Relaxed point defects in Sn3GeO5 (P21)

Each is one defect in a periodic cell, named by the atoms that it adds and removes. Nearby atoms may have rearranged, and its site needn't be the most stable one. Unless it was free, the lattice is the bulk crystal's, which may come from another functional.

One interstitial Sn atom (Ge8O40Sn25, charge +2), loosely relaxed in r2SCAN:
73
Lattice="0.6618 0 -10.975 0.3309 -10.0368 -5.4875 -10.4516 0 -5.4737" pbc="T T T"
O -7.773 -9.174 -20.491
Ge -7.146 -9.835 -18.951
O -5.463 -9.339 -18.688
O -2.805 -9.086 -17.67
O -8.1 -9.096 -17.62
O -8.838 -3.361 -17.2
Sn -9.702 -0.038 -16.387
Sn -7.117 -7.609 -16.22
O -5.217 -8.406 -15.964
O 0.101 -8.336 -15.827
O -6.02 -4.148 -15.408
Sn -3.508 -7.256 -15.015
O -2.798 -9.248 -14.902
O -8.134 -9.072 -14.905
O -8.66 -4.236 -14.478
O -3.292 -4.296 -14.348
Ge -7.009 -4.738 -14.027
Sn -9.872 -7.706 -13.928
Sn 0.402 -7.482 -13.893
O -6.871 -6.505 -13.857
O -1.525 -6.51 -13.907
Ge -1.626 -4.725 -13.945
Sn -4.347 -2.639 -13.577
Sn -9.678 -2.529 -13.642
Ge -7.529 -9.848 -13.404
Ge -2.155 -9.827 -13.366
O -7.702 -1.549 -13.431
O -0.494 -9.251 -13.023
O -5.916 -9.307 -12.919
Sn -5.268 -7.303 -12.7
O -6.273 -3.951 -12.607
O -0.909 -4.023 -12.474
O -8.703 -9.075 -12.266
O -3.137 -9.105 -12.04
O -9.105 -3.384 -11.76
O -3.703 -3.359 -11.641
Sn -7.246 -2.509 -11.281
Sn -1.827 -2.494 -11.211
Sn -4.678 -0.108 -11.123
Sn 0.658 -5.041 -10.931
Sn -4.58 -4.951 -10.698
Sn -2.13 -7.612 -10.643
Sn -7.74 -7.463 -10.561
O -5.685 -8.23 -10.394
O -0.313 -8.572 -10.209
O -6.361 -4.106 -9.89
O -0.966 -4.17 -9.803
O -3.149 -9.118 -9.439
O -9.044 -4.252 -8.98
O -3.608 -4.203 -8.848
O -7.202 -6.533 -8.567
Ge -7.39 -4.752 -8.574
Sn -5.172 -7.536 -8.358
Ge -1.944 -4.757 -8.431
O -1.835 -6.527 -8.27
Sn -4.594 -2.392 -8.154
Sn -10.051 -2.535 -8.124
Ge -2.469 -9.875 -7.977
O -8.027 -1.564 -7.878
O -2.617 -1.55 -7.827
O -0.976 -9.016 -7.425
O -6.754 -4.025 -7.075
O -1.325 -3.984 -6.95
Sn -2.022 -7.462 -6.165
O -4.184 -3.207 -6.213
Sn -5.23 -4.933 -5.764
Sn -7.674 -2.48 -5.729
Sn -2.264 -2.476 -5.672
Sn 0.339 -0.075 -5.719
Sn 0.27 -4.965 -5.492
Sn -5.048 -0.055 -5.368
O -1.293 -4.078 -4.316
O -2.884 -1.579 -2.41

One interstitial Sn atom (Ge8O40Sn25, charge +3, atomic moments summing to 0.8 μB), relaxed in r2SCAN:
73
Lattice="0.6618 0 -10.975 0.3309 -10.0368 -5.4875 -10.4516 0 -5.4737" pbc="T T T"
O -7.786 -9.164 -20.487
Ge -7.15 -9.811 -18.944
O -5.459 -9.319 -18.712
O -2.812 -9.095 -17.692
O -8.09 -9.052 -17.611
O -8.838 -3.373 -17.203
Sn -9.771 -5.062 -16.397
Sn -9.703 -0.043 -16.384
Sn -7.119 -7.594 -16.201
O -5.181 -8.363 -15.979
O 0.08 -8.347 -15.831
O -6.015 -4.139 -15.363
Sn -3.51 -7.237 -15.03
O -2.812 -9.21 -14.905
O -8.112 -9.066 -14.899
O -8.64 -4.249 -14.458
O -3.313 -4.271 -14.373
Ge -6.995 -4.734 -13.974
Ge -1.647 -4.714 -13.961
Sn -9.864 -7.708 -13.915
Sn 0.354 -7.478 -13.901
O -1.613 -6.513 -13.939
O -6.835 -6.497 -13.758
Sn -4.339 -2.591 -13.587
Sn -9.674 -2.539 -13.643
Ge -7.514 -9.843 -13.397
Ge -2.18 -9.813 -13.367
O -7.708 -1.524 -13.382
O -0.518 -9.242 -13.019
O -5.893 -9.298 -12.925
Sn -5.218 -7.322 -12.68
O -6.253 -3.923 -12.568
O -0.914 -4.05 -12.486
O -8.692 -9.073 -12.259
O -3.164 -9.064 -12.051
O -9.113 -3.393 -11.76
O -3.693 -3.333 -11.66
Sn -7.273 -2.495 -11.246
Sn -1.796 -2.517 -11.215
Sn -10.104 -0.062 -11.195
Sn -4.677 -0.092 -11.125
Sn -4.605 -4.921 -10.788
Sn -2.118 -7.609 -10.62
Sn -7.775 -7.453 -10.573
O -5.665 -8.187 -10.476
O -0.31 -8.576 -10.195
O -6.333 -4.145 -9.876
O -0.959 -4.203 -9.811
O -3.149 -9.125 -9.448
O -9.013 -4.262 -8.987
O -3.616 -4.246 -8.917
O -7.201 -6.564 -8.561
Ge -7.371 -4.781 -8.557
Sn -5.181 -7.525 -8.368
Ge -1.955 -4.776 -8.445
O -1.851 -6.545 -8.231
Sn -4.612 -2.437 -8.174
Sn -10.033 -2.554 -8.136
Ge -2.463 -9.886 -7.99
O -8.01 -1.561 -7.862
O -2.658 -1.532 -7.832
O -0.981 -9.017 -7.418
O -6.735 -4.072 -7.043
O -1.332 -3.984 -6.976
Sn -2.039 -7.489 -6.168
O -4.166 -3.273 -6.244
Sn -5.235 -4.924 -5.679
Sn -7.684 -2.486 -5.721
Sn -2.261 -2.489 -5.692
Sn 0.266 -4.975 -5.5
Sn -5.037 -0.05 -5.376
O -1.3 -4.091 -4.328
O -2.874 -1.59 -2.42

One interstitial Sn atom (Ge8O40Sn25, charge +1, atomic moments summing to 0.7 μB), relaxed in r2SCAN:
73
Lattice="0.6618 0 -10.975 0.3309 -10.0368 -5.4875 -10.4516 0 -5.4737" pbc="T T T"
O -7.766 -9.162 -20.489
Ge -7.168 -9.851 -18.948
O -5.507 -9.359 -18.553
O -8.167 -9.13 -17.643
O -2.793 -9.086 -17.622
O -8.818 -3.349 -17.263
Sn -9.695 -0.034 -16.383
Sn -7.103 -7.587 -16.264
O -5.241 -8.448 -15.89
O 0.045 -8.407 -15.732
O -6.026 -4.035 -15.459
O -8.137 -9.03 -14.93
Sn -3.578 -7.299 -14.936
O -2.827 -9.28 -14.848
O -8.704 -4.173 -14.542
O -3.27 -4.283 -14.374
O -6.914 -6.449 -14.13
Ge -7.048 -4.672 -14.13
Sn -9.929 -7.653 -13.879
O -1.522 -6.536 -13.863
Ge -1.619 -4.758 -13.949
Sn 0.418 -7.516 -13.841
Sn -4.337 -2.65 -13.568
Sn -9.717 -2.504 -13.623
O -7.716 -1.568 -13.473
Ge -7.545 -9.82 -13.432
Ge -2.166 -9.822 -13.309
O -0.507 -9.259 -12.952
O -5.94 -9.291 -12.915
Sn -5.46 -7.21 -12.749
O -6.307 -3.996 -12.668
O -0.908 -4.006 -12.494
O -8.709 -9.07 -12.269
O -3.161 -9.077 -12.018
O -9.098 -3.422 -11.782
O -3.695 -3.413 -11.655
Sn -7.229 -2.556 -11.321
Sn -1.849 -2.478 -11.224
Sn -10.106 -0.058 -11.115
Sn -4.682 -0.127 -11.086
Sn 0.652 -5.009 -10.973
Sn -2.119 -7.556 -10.629
Sn -7.629 -7.475 -10.583
Sn -4.519 -5.013 -10.639
O -0.297 -8.52 -10.176
O -5.686 -8.363 -10.173
O -6.337 -4.123 -9.932
O -0.945 -4.115 -9.834
O -3.105 -9.1 -9.414
O -9.021 -4.249 -9.016
O -3.568 -4.164 -8.842
O -7.17 -6.521 -8.595
Ge -7.367 -4.747 -8.605
Ge -1.908 -4.757 -8.47
O -1.818 -6.525 -8.439
Sn -5.162 -7.582 -8.269
Sn -10.055 -2.538 -8.182
Sn -4.574 -2.386 -8.12
O -8.049 -1.54 -7.955
Ge -2.45 -9.847 -7.94
O -2.607 -1.549 -7.768
O -0.936 -9.039 -7.391
O -6.729 -3.996 -7.119
O -1.282 -4.018 -6.977
O -4.153 -3.261 -6.214
Sn -2.016 -7.428 -6.046
Sn -5.248 -4.948 -5.753
Sn -7.667 -2.422 -5.807
Sn -2.24 -2.53 -5.659
Sn 0.317 -5.039 -5.503
Sn -5.008 -0.041 -5.348
O -1.267 -4.162 -4.331
O -2.891 -1.557 -2.397

O in place of one Ge atom (Ge7O41Sn24, charge -2), loosely relaxed in r2SCAN:
72
Lattice="0.6618 0 -10.975 0.3309 -10.0368 -5.4875 -10.4516 0 -5.4737" pbc="T T T"
O -5.611 -8.551 -18.292
O -2.927 -9.219 -17.585
O -8.755 -8.267 -17.51
O -8.687 -3.487 -17.244
Sn -6.855 -7.277 -17.114
Sn -4.85 -9.97 -16.959
Sn -9.719 -5.097 -16.397
Sn -9.564 -9.895 -16.33
Sn -1.658 -8.041 -16.284
Sn -4.136 -5.069 -16.333
Sn -9.138 -0.184 -15.781
O -5.73 -8.538 -15.73
O -5.849 -4.249 -15.346
O -0.259 -9.226 -15.196
O -2.948 -9.11 -14.867
O -8.508 -9.131 -14.614
O -8.6 -4.348 -14.537
O -3.059 -4.482 -14.362
Sn -4.972 -7.614 -14.013
Ge -6.944 -4.836 -14.026
Ge -1.334 -4.826 -13.986
O -6.86 -6.57 -13.879
O -0.677 -6.475 -13.863
O -8.103 -0.408 -13.84
Sn 0.57 -8.062 -13.716
Sn -9.731 -2.647 -13.708
Sn -4.156 -2.593 -13.681
O -7.727 -1.835 -13.634
Ge -2.254 -9.791 -13.396
Ge -7.553 -9.774 -13.29
O -5.855 -9.299 -13.031
O -0.801 -9.089 -12.595
O -6.303 -3.952 -12.594
O -0.845 -4.009 -12.494
O -3.319 -9.174 -12.071
O -8.3 -9.085 -11.815
O -9.165 -3.504 -11.835
O -3.641 -3.254 -11.737
Sn -7.385 -2.427 -11.42
Sn -1.731 -2.435 -11.287
Sn -4.948 -9.977 -11.021
Sn -4.699 -4.891 -10.98
Sn -2.153 -7.679 -10.779
Sn -7.633 -7.237 -10.817
O -5.846 -8.265 -10.261
O -0.511 -8.649 -9.929
O -6.231 -3.856 -9.92
O -0.884 -4.095 -9.847
O -9.015 -8.187 -9.515
O -3.261 -9.055 -9.411
O -3.58 -4.177 -8.965
O -8.911 -4.119 -9.009
O -1.773 -6.535 -8.604
O -7.078 -6.301 -8.615
Ge -1.95 -4.793 -8.573
Ge -7.24 -4.544 -8.602
Sn -5.093 -7.33 -8.519
Sn 0.187 -7.643 -8.211
Sn -9.914 -2.487 -8.076
Sn -4.617 -2.506 -8.054
Ge -2.515 -9.767 -7.962
O -2.562 -1.527 -7.873
O -7.979 -1.514 -7.758
O -1.057 -9.07 -7.217
O -6.506 -3.904 -7.107
O -1.332 -4.124 -7.031
O -3.989 -3.287 -6.109
Sn -2.072 -2.443 -5.8
Sn -7.528 -2.584 -5.666
Sn 0.255 -5.112 -5.578
O -1.161 -4.06 -4.383
O -2.879 -1.506 -2.5

O in place of one Ge atom (Ge7O41Sn24, charge -4), loosely relaxed in r2SCAN:
72
Lattice="0.6618 0 -10.975 0.3309 -10.0368 -5.4875 -10.4516 0 -5.4737" pbc="T T T"
Sn -9.323 -9.959 -21.651
O -8.084 -8.756 -20.402
Sn -9.518 -7.701 -19.203
O -5.411 -8.619 -18.036
O -2.708 -9.018 -17.598
O -8.401 -8.734 -17.524
O -8.738 -3.348 -17.089
Sn -6.858 -7.502 -16.893
Sn -4.441 -9.892 -16.613
Sn -9.649 -9.911 -16.432
Sn -9.747 -5.1 -16.441
Sn -1.845 -7.432 -16.032
O -0.077 -8.366 -15.689
O -5.599 -8.541 -15.485
O -6.092 -4.138 -15.393
O -2.795 -9.048 -14.926
O -8.427 -9.058 -14.698
O -3.28 -4.12 -14.531
O -8.917 -4.633 -14.408
O -7.744 -2.545 -14.23
Ge -1.66 -4.744 -14.051
O -1.637 -6.485 -14.007
Ge -7.142 -4.658 -13.987
O -6.876 -6.411 -13.89
Sn -5.059 -7.456 -13.791
Sn -9.853 -2.723 -13.686
Sn -4.284 -2.428 -13.672
Ge -2.1 -9.711 -13.425
Ge -7.546 -9.789 -13.349
O -7.359 -1.475 -13.305
O -0.423 -9.289 -13.021
O -5.926 -9.213 -12.85
O -1.004 -4.002 -12.564
O -6.38 -4.002 -12.48
O -3.095 -9.057 -12.077
O -8.497 -9.132 -11.974
O -9.136 -3.385 -11.755
O -3.779 -3.324 -11.8
Sn -1.895 -2.509 -11.287
Sn -7.346 -2.312 -11.334
Sn -4.886 -4.969 -11.098
Sn -4.674 -10.002 -10.963
Sn -10.021 -5.038 -10.806
Sn -2.162 -7.453 -10.654
Sn -7.576 -7.527 -10.643
O -0.343 -8.326 -10.195
O -5.73 -8.444 -10.081
O -0.941 -4.124 -9.905
O -6.278 -3.977 -9.847
O -3.074 -9.051 -9.421
O -3.587 -4.143 -9.016
O -8.941 -4.179 -8.914
O -1.798 -6.521 -8.561
Ge -1.982 -4.779 -8.579
O -7.093 -6.424 -8.516
Ge -7.259 -4.662 -8.525
Sn 0.391 -7.684 -8.275
Sn -5.043 -7.39 -8.342
Sn -4.61 -2.462 -8.169
Sn -9.948 -2.472 -8.017
Ge -2.389 -9.742 -7.917
O -8.01 -1.512 -7.912
O -2.631 -1.451 -7.898
O -0.698 -9.392 -7.568
O -1.291 -4.014 -7.116
O -6.587 -3.96 -7.04
O -4.055 -3.337 -6.282
Sn -2.177 -2.501 -5.8
Sn -5.118 -4.993 -5.538
Sn -7.572 -2.428 -5.519
O -1.259 -4.105 -4.393
O -2.992 -1.473 -2.427

O in place of one Ge atom (Ge7O41Sn24, charge -6), loosely relaxed in r2SCAN:
72
Lattice="0.6618 0 -10.975 0.3309 -10.0368 -5.4875 -10.4516 0 -5.4737" pbc="T T T"
Sn -9.519 -7.825 -19.325
O -5.42 -8.743 -18.164
O -8.336 -8.89 -17.724
O -2.709 -8.971 -17.619
Sn -6.863 -7.558 -17.085
O -8.647 -3.244 -16.895
Sn -9.585 -10.009 -16.558
Sn -4.393 -9.87 -16.603
Sn -4.582 -4.842 -16.389
Sn -9.667 -4.966 -16.295
Sn -1.9 -7.393 -15.977
O -0.205 -8.475 -15.654
O -5.5 -8.404 -15.617
Sn -7.41 -1.899 -15.621
O -6.123 -3.862 -15.3
O -8.32 -9.082 -14.922
O -2.833 -9.058 -14.911
O -9.341 -1.333 -14.919
O -8.887 -4.507 -14.324
O -3.233 -4.038 -14.35
O -6.855 -6.302 -14.019
Sn -5.042 -7.333 -13.891
O -1.6 -6.422 -13.943
Ge -1.611 -4.671 -13.922
Ge -7.095 -4.524 -13.908
Ge -2.101 -9.83 -13.48
Ge -7.472 -9.732 -13.511
O -7.579 -2.583 -13.54
Sn -4.216 -2.399 -13.49
Sn -9.791 -2.662 -13.39
O -0.443 -9.366 -13.051
O -5.833 -9.175 -13.021
O -6.087 -4.169 -12.409
O -0.961 -3.963 -12.416
O -8.419 -8.953 -12.22
O -3.071 -9.216 -12.095
O -3.67 -3.273 -11.618
O -8.918 -3.686 -11.41
Sn -7.174 -2.581 -11.322
Sn -1.778 -2.426 -11.146
Sn -10.098 -9.956 -10.988
Sn -4.673 -5.017 -10.955
Sn -7.602 -7.482 -10.82
Sn -2.154 -7.539 -10.84
Sn -9.97 -5.149 -10.456
O -0.314 -8.4 -10.395
O -5.769 -8.451 -10.236
O -6.289 -4.077 -9.855
O -0.945 -4.027 -9.759
O -8.819 -8.725 -9.711
O -3.186 -9.033 -9.472
O -3.639 -4.224 -8.937
O -1.778 -6.571 -8.762
O -7.117 -6.55 -8.575
O -8.899 -4.273 -8.64
Sn 0.4 -7.608 -8.546
Sn -5.028 -7.498 -8.474
Ge -7.205 -4.786 -8.481
Ge -2.006 -4.841 -8.538
Sn -4.73 -2.557 -8.053
Ge -2.424 -9.671 -7.985
O -2.628 -1.559 -8.017
O -7.849 -1.456 -7.948
O -0.76 -9.176 -7.771
Sn -9.77 -2.373 -7.807
O -6.314 -4.093 -7.14
O -1.559 -4.398 -6.897
O -4.077 -3.236 -6.135
Sn -2.049 -2.594 -5.886
Sn -5.136 -0.018 -5.652
O -1.197 -4.045 -4.248
O -2.942 -1.406 -2.398

O in place of one Ge atom (Ge7O41Sn24, charge -1, atomic moments summing to 0.8 μB), loosely relaxed in r2SCAN:
72
Lattice="0.6618 0 -10.975 0.3309 -10.0368 -5.4875 -10.4516 0 -5.4737" pbc="T T T"
O -5.608 -8.553 -18.271
O -2.928 -9.246 -17.582
O -8.759 -8.284 -17.491
O -8.741 -3.447 -17.244
Sn -6.854 -7.287 -17.091
Sn -4.85 -9.972 -16.933
Sn -9.751 -5.101 -16.439
Sn -9.576 -9.897 -16.309
Sn -1.619 -8.08 -16.306
O -5.724 -8.536 -15.704
Sn -9.033 -0.114 -15.699
O -5.888 -4.175 -15.37
O -0.138 -9.237 -15.243
O -2.889 -9.138 -14.88
O -8.531 -9.123 -14.588
O -8.613 -4.356 -14.545
O -3.081 -4.486 -14.373
Sn -4.985 -7.606 -13.987
Ge -6.948 -4.813 -14.041
Ge -1.357 -4.844 -14.011
O -6.844 -6.546 -13.92
O -0.698 -6.495 -13.894
Sn -9.718 -2.679 -13.751
O -7.991 -0.439 -13.835
Sn 0.572 -8.045 -13.698
Sn -4.159 -2.601 -13.677
O -7.667 -1.846 -13.64
Ge -2.257 -9.821 -13.39
Ge -7.596 -9.768 -13.258
O -5.908 -9.276 -12.982
O -0.794 -9.115 -12.624
O -6.308 -3.961 -12.591
O -0.85 -4.034 -12.519
O -3.328 -9.26 -12.05
O -9.181 -3.466 -11.853
O -8.369 -9.084 -11.777
O -3.63 -3.249 -11.73
Sn -7.369 -2.449 -11.413
Sn -1.718 -2.432 -11.323
Sn -5.003 -9.988 -11.019
Sn -4.682 -4.886 -10.959
Sn -2.187 -7.71 -10.777
Sn -7.607 -7.198 -10.759
O -5.848 -8.267 -10.239
O -0.533 -8.652 -9.932
O -0.877 -4.088 -9.857
O -6.227 -3.83 -9.911
O -3.295 -9.078 -9.406
O -8.935 -8.169 -9.421
O -3.58 -4.175 -8.967
O -8.911 -4.115 -9.019
O -1.788 -6.534 -8.623
O -7.043 -6.269 -8.62
Ge -1.947 -4.791 -8.588
Ge -7.238 -4.516 -8.591
Sn -5.068 -7.346 -8.487
Sn 0.165 -7.639 -8.212
Sn -9.947 -2.497 -8.122
Sn -4.587 -2.482 -8.071
Ge -2.525 -9.789 -7.97
O -2.534 -1.558 -7.894
O -8.017 -1.507 -7.72
O -1.063 -9.092 -7.228
O -1.285 -4.097 -7.073
O -6.545 -3.861 -7.081
O -3.979 -3.28 -6.132
Sn -2.063 -2.444 -5.804
Sn -7.596 -2.562 -5.675
Sn 0.257 -5.103 -5.605
Sn -4.843 -5.031 -5.389
O -1.177 -4.081 -4.407
O -2.876 -1.528 -2.514

O in place of one Ge atom (Ge7O41Sn24, charge -3, atomic moments summing to 0.8 μB), loosely relaxed in r2SCAN:
72
Lattice="0.6618 0 -10.975 0.3309 -10.0368 -5.4875 -10.4516 0 -5.4737" pbc="T T T"
Sn -9.438 -9.889 -21.684
O -8.185 -8.723 -20.388
Sn -9.582 -7.61 -19.225
O -5.365 -8.673 -18.1
O -2.682 -8.986 -17.525
O -8.379 -8.537 -17.484
O -8.752 -3.318 -17.078
Sn -6.711 -7.458 -17.015
Sn -4.433 -9.914 -16.619
Sn -9.547 -9.857 -16.444
Sn -9.73 -5.081 -16.42
Sn -1.978 -7.453 -15.96
O -0.127 -8.205 -15.766
O -5.585 -8.527 -15.548
O -6.066 -4.125 -15.388
O -2.814 -9.086 -14.883
O -8.442 -9.083 -14.665
O -3.298 -4.13 -14.548
O -8.909 -4.6 -14.404
O -7.717 -2.527 -14.208
Ge -1.681 -4.746 -14.058
O -1.699 -6.498 -14.017
O -6.897 -6.423 -13.976
Ge -7.134 -4.659 -13.997
Sn -5.095 -7.467 -13.804
Sn -9.835 -2.69 -13.685
Sn -4.292 -2.422 -13.692
Ge -2.08 -9.726 -13.387
Ge -7.564 -9.813 -13.321
O -7.255 -1.492 -13.281
O -0.401 -9.254 -13.063
O -5.918 -9.252 -12.891
O -1.018 -4.02 -12.572
O -6.394 -4.053 -12.468
O -3.057 -9.074 -12.023
O -8.476 -9.15 -11.924
O -3.806 -3.321 -11.814
O -9.133 -3.336 -11.748
Sn -1.916 -2.53 -11.281
Sn -7.313 -2.341 -11.317
Sn -4.869 -4.997 -11.114
Sn -4.71 -10.031 -11.008
Sn -9.997 -5.024 -10.838
Sn -2.148 -7.473 -10.655
Sn -7.608 -7.545 -10.603
O -0.366 -8.391 -10.171
O -5.755 -8.472 -10.113
O -0.92 -4.143 -9.912
O -6.259 -4.045 -9.835
O -3.141 -8.986 -9.334
O -3.554 -4.154 -9.034
O -8.929 -4.182 -8.914
Ge -1.955 -4.788 -8.578
O -7.156 -6.471 -8.457
O -1.789 -6.534 -8.537
Ge -7.26 -4.699 -8.515
Sn -4.967 -7.448 -8.416
Sn 0.391 -7.668 -8.286
Sn -4.592 -2.494 -8.192
Sn -9.95 -2.49 -8.03
Ge -2.384 -9.716 -7.879
O -8.02 -1.535 -7.883
O -2.615 -1.461 -7.865
O -0.695 -9.361 -7.528
O -1.263 -4.018 -7.118
O -6.575 -3.979 -7.039
O -4.045 -3.371 -6.302
Sn -2.167 -2.526 -5.796
Sn -5.136 -4.989 -5.551
Sn -7.569 -2.414 -5.527
O -1.276 -4.168 -4.416
O -3.003 -1.438 -2.4

O in place of one Ge atom (Ge7O41Sn24, charge -5, atomic moments summing to 0.8 μB), loosely relaxed in r2SCAN:
72
Lattice="0.6618 0 -10.975 0.3309 -10.0368 -5.4875 -10.4516 0 -5.4737" pbc="T T T"
Sn -9.555 -7.739 -19.216
O -5.423 -8.722 -18.113
O -8.372 -8.827 -17.626
O -2.718 -8.983 -17.536
Sn -6.85 -7.529 -17.034
O -8.556 -3.401 -17.046
Sn -4.422 -9.88 -16.554
Sn -9.594 -10.003 -16.487
Sn -4.594 -4.891 -16.471
Sn -9.71 -5.011 -16.355
Sn -1.968 -7.361 -15.905
Sn -7.301 -2.019 -15.849
O -5.56 -8.431 -15.561
O -0.246 -8.404 -15.552
O -6.113 -3.907 -15.37
O -9.318 -1.439 -15.331
O -8.36 -9.093 -14.801
O -2.864 -9.032 -14.839
O -8.905 -4.494 -14.395
O -3.209 -4.027 -14.38
O -6.903 -6.311 -14.07
Ge -7.115 -4.529 -13.979
O -1.609 -6.409 -13.909
Ge -1.596 -4.658 -13.93
Sn -5.11 -7.352 -13.839
O -7.568 -2.536 -13.703
Ge -7.496 -9.841 -13.457
Sn -9.743 -2.6 -13.542
Sn -4.203 -2.401 -13.531
Ge -2.116 -9.776 -13.4
O -0.457 -9.302 -12.968
O -5.899 -9.198 -12.94
O -6.111 -4.155 -12.489
O -0.93 -3.945 -12.431
O -8.454 -9.242 -12.063
O -3.091 -9.155 -12.022
O -3.669 -3.27 -11.651
O -8.946 -3.659 -11.567
Sn -7.19 -2.565 -11.43
Sn -1.784 -2.415 -11.164
Sn -4.675 -5.001 -11.001
Sn -7.581 -7.533 -10.745
Sn -2.143 -7.526 -10.715
Sn -10.037 -5.125 -10.667
O -5.757 -8.49 -10.154
O -0.333 -8.433 -10.238
O -6.28 -4.036 -9.931
O -0.94 -4.015 -9.794
O -8.873 -8.7 -9.62
O -3.121 -9.003 -9.366
O -3.601 -4.22 -8.934
O -8.89 -4.273 -8.8
O -7.099 -6.532 -8.665
O -1.701 -6.53 -8.644
Ge -7.196 -4.767 -8.571
Ge -1.958 -4.792 -8.519
Sn 0.439 -7.608 -8.447
Sn -5.01 -7.499 -8.417
Sn -4.711 -2.557 -8.085
O -7.818 -1.56 -8.044
Ge -2.397 -9.669 -7.878
Sn -9.739 -2.503 -7.918
O -2.62 -1.51 -7.925
O -0.723 -9.19 -7.549
O -6.309 -4.102 -7.212
O -1.431 -4.241 -6.921
O -4.076 -3.276 -6.174
Sn -2.121 -2.53 -5.834
Sn -5.131 -0.032 -5.614
Sn 0.301 -9.808 -5.439
O -1.178 -4.046 -4.26
O -2.92 -1.404 -2.365

O in place of one Sn atom (Ge8O41Sn23, charge +2), loosely relaxed in r2SCAN:
72
Lattice="0.6618 0 -10.975 0.3309 -10.0368 -5.4875 -10.4516 0 -5.4737" pbc="T T T"
O -7.985 -9.235 -20.417
Ge -7.234 -9.869 -18.889
O -5.604 -9.279 -18.44
O -8.248 -9.237 -17.562
O -2.754 -9.13 -17.479
O -8.863 -2.874 -16.873
Sn -9.595 -4.793 -16.533
Sn -4.397 -10.027 -16.395
Sn -7.275 -7.585 -16.222
Sn -1.932 -7.475 -16.089
O -5.39 -8.336 -15.681
O -0.033 -8.286 -15.593
O -6.061 -3.703 -15.606
O -8.19 -9.136 -14.858
O -2.859 -9.002 -14.826
O -8.653 -4.227 -14.412
O -3.246 -4.183 -14.44
O -6.633 -6.261 -14.268
Ge -6.923 -4.52 -14.172
Ge -1.548 -4.716 -14.143
O -1.432 -6.485 -14.049
Sn -4.848 -7.461 -13.805
Sn 0.46 -7.537 -13.607
Sn -9.648 -2.502 -13.576
Sn -4.246 -2.438 -13.625
Ge -7.521 -9.946 -13.457
Ge -2.214 -9.869 -13.41
O -7.592 -1.592 -13.414
O -2.057 -1.514 -13.211
O -0.625 -9.27 -12.871
O -5.977 -9.191 -12.946
O -6.057 -3.826 -12.761
O -0.825 -4.066 -12.653
O -3.287 -9.412 -12.027
O -8.475 -9.731 -11.943
O -9.007 -3.389 -11.73
O -3.589 -3.136 -11.653
Sn -1.631 -2.621 -11.514
Sn -7.205 -2.494 -11.24
Sn -4.578 -4.974 -11.071
Sn -9.996 -5.047 -10.919
Sn -7.558 -7.707 -10.691
Sn -2.226 -7.707 -10.636
O -0.742 -1.125 -10.58
O -5.695 -8.559 -10.205
O -0.256 -8.341 -10.208
O -6.343 -4.265 -10.06
O -0.925 -3.942 -10.052
O -2.982 -9.185 -9.299
O -9.048 -4.614 -9.061
O -3.553 -4.341 -9.1
O -7.081 -6.744 -8.757
Ge -7.378 -4.982 -8.774
O -1.56 -6.444 -8.71
Ge -1.857 -4.702 -8.683
Sn 0.342 -7.453 -8.379
Sn -5.131 -7.701 -8.322
Sn -4.537 -2.595 -8.34
O -2.651 -1.588 -8.104
O -7.618 -1.663 -8.009
Ge -2.342 -9.77 -7.775
O -0.68 -9.197 -7.354
O -6.798 -4.332 -7.203
O -1.203 -3.938 -7.239
O -4.048 -3.434 -6.413
Sn -7.626 -2.729 -6.288
Sn -2.171 -2.564 -5.875
Sn -5.362 -0.152 -5.763
Sn 0.229 -9.793 -5.518
Sn -5.029 -4.97 -5.477
Sn 0.256 -0.066 -5.487
O -1.318 -4.142 -4.585

O in place of one Sn atom (Ge8O41Sn23, charge -2), loosely relaxed in r2SCAN:
72
Lattice="0.6618 0 -10.975 0.3309 -10.0368 -5.4875 -10.4516 0 -5.4737" pbc="T T T"
O -8.23 -9.111 -20.241
Ge -7.298 -9.788 -18.918
O -5.659 -9.204 -18.545
O -2.774 -9.155 -17.665
O -8.233 -9.14 -17.514
O -8.796 -3.379 -17.183
Sn -4.441 -9.952 -16.564
Sn -4.596 -5.12 -16.5
Sn -7.338 -7.525 -16.231
Sn -1.926 -7.497 -16.239
O -0.093 -8.379 -15.812
O -5.431 -8.285 -15.766
O -6.163 -4.112 -15.437
O -2.887 -9.049 -15.022
O -8.225 -9.076 -14.912
O -8.744 -4.325 -14.408
O -3.341 -4.353 -14.334
O -1.564 -6.681 -14.049
O -6.848 -6.501 -13.962
Ge -1.685 -4.916 -13.983
Ge -7.07 -4.754 -14.025
Sn 0.519 -7.729 -13.888
Sn -4.912 -7.522 -13.792
Sn -4.215 -2.536 -13.672
Ge -2.294 -9.861 -13.553
Sn -9.921 -2.763 -13.577
Ge -7.612 -9.688 -13.351
O -2.227 -1.609 -13.36
O -7.749 -1.523 -13.366
O -0.589 -9.516 -13.157
O -5.88 -9.333 -13.124
O -6.308 -3.909 -12.631
O -1.027 -4.199 -12.476
O -3.214 -9.178 -12.194
O -8.664 -8.911 -12.169
O -9.089 -3.431 -11.72
O -3.793 -3.241 -11.719
Sn -7.341 -2.345 -11.418
Sn -1.876 -2.561 -11.257
Sn 0.616 -5.102 -11.08
Sn -4.977 -4.946 -11.074
Sn -9.993 -9.972 -10.954
Sn -2.291 -7.661 -10.661
Sn -9.273 -5.267 -10.688
O -5.705 -8.505 -10.383
O -7.168 -5.265 -10.388
O -0.316 -8.365 -10.337
O -0.919 -4.248 -9.842
O -2.977 -9.366 -9.569
O -5.755 -3.465 -9.462
O -3.522 -4.456 -8.778
O -8.789 -4.109 -8.831
Sn -5.253 -7.599 -8.6
Ge -7.046 -4.607 -8.645
O -1.776 -6.736 -8.498
Ge -1.869 -4.98 -8.507
Sn 0.286 -7.624 -8.328
O -3.14 -1.536 -8.286
Sn -9.95 -2.513 -8.093
Ge -2.407 -9.867 -7.975
Sn -4.535 -2.931 -7.908
O -6.718 -6.137 -7.82
O -8.094 -1.426 -7.773
O -0.751 -9.35 -7.611
O -1.129 -4.144 -7.127
O -6.405 -3.612 -7.034
O -3.911 -3.535 -6.085
Sn -5.197 -0.064 -5.708
Sn -1.939 -2.844 -5.612
Sn -7.687 -2.38 -5.616
Sn 0.289 -0.031 -5.495
O -1.302 -4.306 -4.312
